Relaxed structures: Cmcm YGe(111) on I4/mmm Ca4As2O(001)

4 cells of YGe(111) on 6 of Ca4As2O(001), with [3-1-2] along [010]; the film is strained by −1.6% and −2.9% in the plane and +0.7% along its normal. The learned potential PET-MAD placed the film on the substrate, for up to three pairs of terminations. DFT then relaxed up to 6 Å on each side of the interface, with the rest of the substrate held and the rest of the film rigid, and the same atoms of each slab alone.

The interface (36 As, 72 Ca, 40 Ge, 18 O and 40 Y atoms), relaxed in r2SCAN+rVV10:
206
Lattice="9.0607 0 0 0 13.591 0 0 0 50.4" pbc="T T F"
Ca 0.002 0.004 7.68
Ca 4.532 0.004 7.68
Ca 0.002 4.535 7.68
Ca 4.532 4.535 7.68
Ca 0.002 9.065 7.68
Ca 4.532 9.065 7.68
As 2.263 2.263 8.086
As 6.793 2.263 8.086
As 2.263 6.793 8.086
As 6.793 6.793 8.086
As 2.263 11.324 8.086
As 6.793 11.324 8.086
O -0.001 -0.001 10.151
Ca 2.263 0 10.198
O 4.53 -0.001 10.151
Ca 6.793 0 10.198
Ca 4.527 2.265 10.2
Ca 9.058 2.265 10.2
O -0.001 4.529 10.151
Ca 2.263 4.53 10.198
O 4.53 4.529 10.151
Ca 6.793 4.53 10.198
Ca 4.527 6.795 10.2
Ca 9.058 6.795 10.2
O -0.001 9.06 10.151
Ca 2.263 9.061 10.198
O 4.53 9.06 10.151
Ca 6.793 9.061 10.198
Ca 4.527 11.326 10.2
Ca 9.058 11.326 10.2
As 2.265 2.265 12.299
As 6.795 2.265 12.299
As 2.265 6.795 12.299
As 6.795 6.795 12.299
As 2.265 11.326 12.299
As 6.795 11.326 12.299
Ca 0 0 12.828
Ca 4.53 0 12.828
Ca 0 4.53 12.828
Ca 4.53 4.53 12.828
Ca 0 9.061 12.828
Ca 4.53 9.061 12.828
Ca 2.265 2.265 15.243
Ca 6.795 2.265 15.243
Ca 2.265 6.795 15.243
Ca 6.795 6.795 15.243
Ca 2.265 11.326 15.243
Ca 6.795 11.326 15.243
As 0 0 15.773
As 4.53 0 15.773
As 0 4.53 15.773
As 4.53 4.53 15.773
As 0 9.061 15.773
As 4.53 9.061 15.773
Ca 2.265 0 17.875
Ca 6.795 0 17.875
Ca 0 2.265 17.875
O 2.265 2.265 17.875
Ca 4.53 2.265 17.875
O 6.795 2.265 17.875
Ca 2.265 4.53 17.875
Ca 6.795 4.53 17.875
Ca 0 6.795 17.875
O 2.265 6.795 17.875
Ca 4.53 6.795 17.875
O 6.795 6.795 17.875
Ca 2.265 9.061 17.875
Ca 6.795 9.061 17.875
Ca 0 11.326 17.875
O 2.265 11.326 17.875
Ca 4.53 11.326 17.875
O 6.795 11.326 17.875
As 0 0 19.978
As 4.53 0 19.978
As 0 4.53 19.978
As 4.53 4.53 19.978
As 0 9.061 19.978
As 4.53 9.061 19.978
Ca 2.265 2.265 20.507
Ca 6.795 2.265 20.507
Ca 2.265 6.795 20.507
Ca 6.795 6.795 20.507
Ca 2.265 11.326 20.507
Ca 6.795 11.326 20.507
Ca 0 0 22.922
Ca 4.53 0 22.922
Ca 0 4.53 22.922
Ca 4.53 4.53 22.922
Ca 0 9.061 22.922
Ca 4.53 9.061 22.922
As 2.265 2.265 23.452
As 6.795 2.265 23.452
As 2.265 6.795 23.452
As 6.795 6.795 23.452
As 2.265 11.326 23.452
As 6.795 11.326 23.452
O 4.543 0.003 25.498
Ca 6.795 0.006 25.487
Ca 4.536 2.275 25.522
O 0.008 4.522 25.502
Ca 2.244 4.512 25.493
Ca -0.001 6.789 25.516
Ca 4.537 6.798 25.486
O 4.537 9.043 25.488
O 0.003 9.07 25.46
Ca 2.28 9.069 25.531
Ca 6.791 9.052 25.495
Ca 0.015 11.327 25.462
Ca 2.268 0 25.587
Ca 9.052 2.261 25.64
O 4.515 4.545 25.579
Ca 6.812 4.533 25.642
Ca 4.519 11.312 25.57
O 9.048 13.579 25.596
As 2.214 6.853 27.633
As 6.772 11.29 27.593
As 2.305 2.214 27.695
As 6.884 6.806 27.711
As 2.304 11.318 27.701
As 6.76 2.328 27.777
Ca 9.036 9.148 27.94
Ca 4.641 0.084 28.009
Ca 4.359 4.619 28.034
Ca 8.943 13.348 28.132
Ca 0.145 4.586 28.233
Ca 4.598 8.857 28.181
Y 6.575 11.08 30.543
Y 2.08 0.98 30.577
Ge 4.626 6.253 30.64
Y 2.011 7.505 30.596
Ge 0.149 2.988 30.711
Y 6.553 4.129 30.68
Ge 0.083 9.717 30.72
Ge 4.652 13.194 30.77
Y 2.742 11.005 30.954
Y 7.286 7.528 31.079
Ge 4.698 8.85 31.225
Ge 0.178 12.315 31.234
Y 7.306 0.841 31.375
Ge 0.14 5.396 31.413
Ge 4.67 2.027 31.466
Y 2.785 4.193 31.465
Ge 2.829 8.525 33.341
Ge 7.388 11.935 33.349
Ge 2.865 1.739 33.393
Ge 7.362 5.132 33.383
Y 4.768 6.403 33.51
Y 0.241 9.775 33.52
Y 0.224 2.992 33.569
Y 4.761 13.152 33.571
Y 1.117 6.327 34.139
Y 5.638 9.714 34.084
Y 1.114 13.117 34.106
Y 5.663 2.927 34.15
Ge 7.544 7.556 34.226
Ge 2.998 10.937 34.19
Ge 7.561 0.754 34.301
Ge 3.041 4.173 34.335
Ge 5.716 0.494 36.168
Ge 1.186 3.891 36.168
Ge 5.716 7.289 36.168
Ge 1.186 10.687 36.168
Y 3.116 1.742 36.322
Y 7.646 5.14 36.322
Y 3.116 8.537 36.322
Y 7.646 11.935 36.322
Y 8.536 1.674 36.959
Y 4.006 5.072 36.959
Y 8.536 8.47 36.959
Y 4.006 11.867 36.959
Ge 5.934 2.918 37.112
Ge 1.404 6.316 37.112
Ge 5.934 9.713 37.112
Ge 1.404 13.111 37.112
Ge 4.083 2.631 38.987
Ge 8.613 6.029 38.987
Ge 4.083 9.426 38.987
Ge 8.613 12.824 38.987
Y 6.006 0.482 39.14
Y 1.475 3.88 39.14
Y 6.006 7.278 39.14
Y 1.475 10.675 39.14
Y 2.364 0.412 39.766
Y 6.895 3.81 39.766
Y 2.364 7.208 39.766
Y 6.895 10.606 39.766
Ge 8.806 1.657 39.898
Ge 4.276 5.054 39.898
Ge 8.806 8.452 39.898
Ge 4.276 11.85 39.898
Ge 6.999 1.412 41.924
Y 4.34 2.573 41.922
Ge 2.469 4.809 41.924
Y 8.871 5.971 41.922
Ge 6.999 8.207 41.924
Y 4.34 9.369 41.922
Ge 2.469 11.605 41.924
Y 8.871 12.766 41.922
Y 0.625 2.552 42.532
Y 5.156 5.949 42.532
Y 0.625 9.347 42.532
Y 5.156 12.745 42.532
Ge 2.478 0.411 42.775
Ge 7.008 3.809 42.775
Ge 2.478 7.207 42.775
Ge 7.008 10.605 42.775

The strained slab of Cmcm YGe(111) alone (40 Ge and 40 Y atoms), relaxed in r2SCAN+rVV10:
80
Lattice="9.0607 0 0 0 13.591 0 0 0 25.6" pbc="T T F"
Ge 0.166 3.025 6.634
Ge 4.696 6.423 6.634
Ge 0.166 9.82 6.634
Ge 4.696 13.218 6.634
Y 2.011 0.842 6.906
Y 6.542 4.24 6.906
Y 2.011 7.637 6.906
Y 6.542 11.035 6.906
Y 7.35 0.83 7.534
Ge 4.681 2.001 7.479
Y 2.819 4.228 7.533
Ge 0.151 5.398 7.479
Y 7.35 7.626 7.533
Ge 4.681 8.796 7.478
Y 2.819 11.024 7.534
Ge 0.151 12.194 7.479
Ge 2.856 1.726 9.552
Ge 7.387 5.123 9.552
Ge 2.856 8.521 9.552
Ge 7.387 11.919 9.552
Y 0.252 2.989 9.652
Y 4.782 6.387 9.652
Y 0.252 9.785 9.652
Y 4.782 13.182 9.652
Y 5.667 2.908 10.283
Y 1.136 6.306 10.283
Y 5.667 9.703 10.283
Y 1.136 13.101 10.283
Ge 7.597 0.773 10.451
Ge 3.067 4.17 10.451
Ge 7.597 7.568 10.451
Ge 3.067 10.966 10.451
Ge 5.739 0.485 12.331
Ge 1.208 3.883 12.331
Ge 5.739 7.281 12.331
Ge 1.208 10.679 12.331
Y 3.139 1.734 12.485
Y 7.669 5.131 12.485
Y 3.139 8.529 12.485
Y 7.669 11.927 12.485
Y 8.559 1.666 13.122
Y 4.029 5.064 13.122
Y 8.559 8.461 13.122
Y 4.029 11.859 13.122
Ge 5.957 2.909 13.275
Ge 1.426 6.307 13.275
Ge 5.957 9.705 13.275
Ge 1.426 13.103 13.275
Ge 4.105 2.623 15.15
Ge 8.636 6.02 15.15
Ge 4.105 9.418 15.15
Ge 8.636 12.816 15.15
Y 6.028 0.474 15.304
Y 1.498 3.872 15.304
Y 6.028 7.269 15.304
Y 1.498 10.667 15.304
Y 2.387 0.404 15.929
Y 6.917 3.802 15.929
Y 2.387 7.2 15.929
Y 6.917 10.598 15.929
Ge 8.829 1.648 16.061
Ge 4.299 5.046 16.061
Ge 8.829 8.444 16.061
Ge 4.299 11.842 16.061
Ge 7.022 1.403 18.087
Y 4.363 2.565 18.085
Ge 2.492 4.801 18.087
Y 8.893 5.963 18.085
Ge 7.022 8.199 18.087
Y 4.363 9.36 18.085
Ge 2.492 11.597 18.087
Y 8.893 12.758 18.085
Y 0.648 2.543 18.696
Y 5.178 5.941 18.696
Y 0.648 9.339 18.696
Y 5.178 12.737 18.696
Ge 2.501 0.403 18.938
Ge 7.031 3.801 18.938
Ge 2.501 7.198 18.938
Ge 7.031 10.596 18.938
